Relaxed structures from a DFT study of gaseous ZnPh2; name: diphenylzinc

They can include metastable forms and fragments. An ion may have rearranged or come apart. Learned potentials proposed many of the starting structures.

The neutral form of ZnPh2 (12 C, 10 H and 1 Zn atoms, singlet), relaxed in ωB97X-D3(BJ):
23
pbc="F F F"
Zn 0 0.003 0.002
C -1.939 1.55 -1.549
C -3.21 1.93 -1.987
C -4.342 1.289 -1.482
C -4.196 0.269 -0.539
C -2.921 -0.104 -0.107
C -1.761 0.526 -0.599
H -1.069 2.072 -1.965
H -3.317 2.73 -2.726
H -5.339 1.584 -1.823
H -5.079 -0.237 -0.139
H -2.839 -0.908 0.633
C 2.369 0.087 1.717
C 3.641 -0.29 2.154
C 4.341 -1.293 1.481
C 3.764 -1.912 0.371
C 2.491 -1.528 -0.06
C 1.761 -0.521 0.601
H 1.844 0.877 2.267
H 4.088 0.2 3.025
H 5.338 -1.591 1.821
H 4.308 -2.698 -0.162
H 2.065 -2.033 -0.934

The cation of ZnPh2 (12 C, 10 H and 1 Zn atoms, charge +1, doublet), relaxed in ωB97X-D3(BJ):
23
pbc="F F F"
Zn 0.196 0.256 -0.232
C -1.966 1.635 -1.568
C -3.302 1.885 -1.884
C -4.313 1.113 -1.307
C -3.99 0.089 -0.415
C -2.654 -0.165 -0.097
C -1.628 0.606 -0.671
H -1.192 2.255 -2.033
H -3.556 2.687 -2.582
H -5.359 1.31 -1.556
H -4.781 -0.516 0.036
H -2.427 -0.973 0.606
C 2.607 0.464 1.425
C 3.377 -0.361 2.235
C 3.816 -1.604 1.742
C 3.486 -2.046 0.447
C 2.717 -1.235 -0.378
C 2.15 -0.08 0.204
H 2.306 1.46 1.764
H 3.669 -0.029 3.235
H 4.48 -2.217 2.36
H 3.862 -3.004 0.077
H 2.501 -1.53 -1.41

The anion of ZnPh2 (12 C, 10 H and 1 Zn atoms, charge -1, doublet), relaxed in ωB97X-D3(BJ):
23
pbc="F F F"
Zn 1.804 0.124 0.373
C -0.094 -1.115 -1.589
C -0.621 -2.058 -2.481
C 0.045 -3.269 -2.692
C 1.239 -3.514 -2.006
C 1.753 -2.554 -1.126
C 1.108 -1.326 -0.882
H -0.648 -0.179 -1.439
H -1.558 -1.85 -3.012
H -0.361 -4.013 -3.386
H 1.774 -4.459 -2.163
H 2.699 -2.769 -0.613
C 0.81 2.737 1.639
C -0.13 3.598 2.216
C -1.45 3.173 2.401
C -1.809 1.884 1.997
C -0.855 1.042 1.412
C 0.486 1.434 1.212
H 1.842 3.094 1.52
H 0.167 4.606 2.53
H -2.19 3.84 2.856
H -2.84 1.535 2.136
H -1.173 0.039 1.098
